Relaxed surfaces of Sc2C3Be3 (P63/mmc)

Miller indices refer to the conventional cell with roughly a = 3.2 Å, c = 16.3 Å. A slab's termination, or an adsorbate's site, needn't be the most stable one. Unless it was free, the lattice is the bulk crystal's, which may come from another functional.

A (0001) slab (6 Be, 6 C and 4 Sc atoms), relaxed in r2SCAN+rVV10:
16
Lattice="3.2007 0 0 -1.6004 2.7719 0 0 0 30.7817" pbc="T T F"
Be 0 1.848 7.59
C 1.6 0.924 8.047
Sc 0 0 9.312
Be 1.6 0.924 11.1
C 0 1.848 11.105
Sc 0 0 12.914
C 1.6 0.924 14.158
Be 0 1.848 14.761
Be 1.6 0.924 16.02
C 0 1.848 16.624
Sc 0 0 17.868
C 1.6 0.924 19.677
Be 0 1.848 19.682
Sc 0 0 21.47
C 0 1.848 22.734
Be 1.6 0.924 23.192
